Relaxed structures: Immm Sr2PdO3(001) on P2/c GdTaO4(010)

2 cells of Sr2PdO3(001) on 1 of GdTaO4(010), with [1-10] along [100]; the film is strained by +0.2% and −3.4% in the plane and +1.0% along its normal. The learned potential PET-MAD placed the film on the substrate, for up to three pairs of terminations. DFT then relaxed up to 6 Å on each side of the interface, with the rest of the substrate held and the rest of the film rigid, and the same atoms of each slab alone.

The interface (8 Gd, 56 O, 8 Pd, 16 Sr and 8 Ta atoms), relaxed in r2SCAN+rVV10:
96
Lattice="5.141 0 0 0.6189 5.2896 0 0 0 60.48" pbc="T T F"
O 4.016 2.881 6.874
O 2.053 5.063 6.873
Gd 5.294 1.325 7.83
Ta 3.032 3.969 7.979
O 1.66 2.725 8.717
O 4.407 5.21 8.72
O 1.393 0.063 9.525
O 4.055 2.581 9.526
Ta 2.725 1.322 10.213
Gd 0.464 3.968 10.564
O 3.907 0.508 11.397
O 1.541 2.136 11.395
O 4.216 3.185 12.288
O 1.853 4.75 12.288
Gd 0.155 1.322 13.114
Ta 3.035 3.967 13.508
O 1.701 2.689 14.225
O 4.369 5.245 14.225
O 1.391 0.045 14.899
O 4.059 2.6 14.899
Ta 2.725 1.322 15.617
Gd 0.464 3.967 16.01
O 3.907 0.54 16.837
O 1.544 2.105 16.837
O 4.216 3.185 17.75
O 1.853 4.75 17.75
Gd 0.155 1.322 18.576
Ta 3.035 3.967 18.969
O 1.701 2.689 19.687
O 4.369 5.245 19.687
O 1.391 0.045 20.361
O 4.059 2.6 20.361
Ta 2.725 1.322 21.079
Gd 0.464 3.967 21.472
O 3.907 0.54 22.298
O 1.544 2.105 22.298
O 4.208 3.165 23.234
O 1.868 4.771 23.228
Gd 0.157 1.324 24.059
Ta 3.036 3.971 24.428
O 1.717 2.699 25.12
O 4.359 5.242 25.122
O 1.348 0.076 25.899
O 4.104 2.575 25.923
Ta 2.724 1.322 26.621
Gd 0.474 3.977 26.892
O 3.661 0.237 27.771
O 1.729 2.36 27.764
O 4.093 2.613 30.121
O 1.745 5.147 30.093
Sr 1.525 2.483 30.318
Sr 4.357 5.18 30.308
O 2.712 1.122 32.158
Pd 4.04 2.591 32.181
O 0.495 3.72 32.243
Pd 1.759 5.209 32.171
Sr 1.516 2.49 34.102
Sr 4.39 5.15 34.086
O 1.805 5.203 34.247
O 4.053 2.538 34.258
O 1.5 2.523 36.569
O 4.38 5.168 36.569
Sr 4.07 2.524 36.733
Sr 1.809 5.169 36.733
O 5.199 1.2 38.631
Pd 1.496 2.525 38.632
O 2.938 3.845 38.631
Pd 4.376 5.17 38.632
Sr 4.068 2.524 40.53
Sr 1.807 5.169 40.53
O 1.498 2.525 40.695
O 4.378 5.169 40.695
O 4.07 2.523 43.021
O 1.809 5.168 43.021
Sr 1.499 2.524 43.186
Sr 4.379 5.169 43.186
O 2.629 1.2 45.084
Pd 4.066 2.525 45.085
O 5.509 3.845 45.084
Pd 1.805 5.17 45.085
Sr 1.498 2.524 46.983
Sr 4.378 5.169 46.983
O 4.069 2.525 47.148
O 1.808 5.169 47.148
O 1.491 2.545 49.459
O 4.371 5.19 49.459
Sr 4.08 2.503 49.632
Sr 1.819 5.148 49.632
Pd 1.467 2.568 51.523
Pd 4.347 5.213 51.523
O 0.175 1.086 51.578
O 3.055 3.73 51.578
Sr 4.085 2.491 53.443
Sr 1.825 5.136 53.443
O 1.492 2.548 53.573
O 4.372 5.193 53.573

The strained slab of Immm Sr2PdO3(001) alone (24 O, 8 Pd and 16 Sr atoms), relaxed in r2SCAN+rVV10:
48
Lattice="5.141 0 0 0.6189 5.2896 0 0 0 38.4" pbc="T T F"
O 4.061 2.555 7.476
O 1.802 5.202 7.476
Sr 1.516 2.499 7.629
Sr 4.397 5.144 7.628
O 2.754 1.085 9.493
Pd 4.039 2.575 9.53
O 0.491 3.732 9.489
Pd 1.779 5.22 9.53
Sr 1.516 2.501 11.436
Sr 4.396 5.146 11.436
O 4.065 2.549 11.6
O 1.804 5.193 11.6
O 1.504 2.524 13.912
O 4.384 5.168 13.912
Sr 4.074 2.525 14.076
Sr 1.813 5.169 14.076
O 5.203 1.2 15.975
Pd 1.5 2.526 15.976
O 2.942 3.845 15.975
Pd 4.38 5.171 15.976
Sr 4.073 2.525 17.874
Sr 1.812 5.17 17.874
O 1.502 2.525 18.039
O 4.382 5.17 18.039
O 4.074 2.524 20.365
O 1.813 5.168 20.365
Sr 1.504 2.525 20.529
Sr 4.383 5.169 20.529
O 2.633 1.2 22.427
Pd 4.071 2.526 22.428
O 5.513 3.845 22.427
Pd 1.81 5.171 22.428
Sr 1.502 2.525 24.326
Sr 4.382 5.17 24.326
O 4.073 2.525 24.491
O 1.812 5.17 24.491
O 1.496 2.546 26.803
O 4.376 5.19 26.803
Sr 4.084 2.504 26.975
Sr 1.823 5.149 26.975
O 0.179 1.086 28.921
Pd 1.471 2.568 28.867
O 3.059 3.731 28.921
Pd 4.351 5.213 28.867
Sr 4.09 2.492 30.787
Sr 1.829 5.137 30.787
O 1.497 2.549 30.917
O 4.377 5.193 30.917
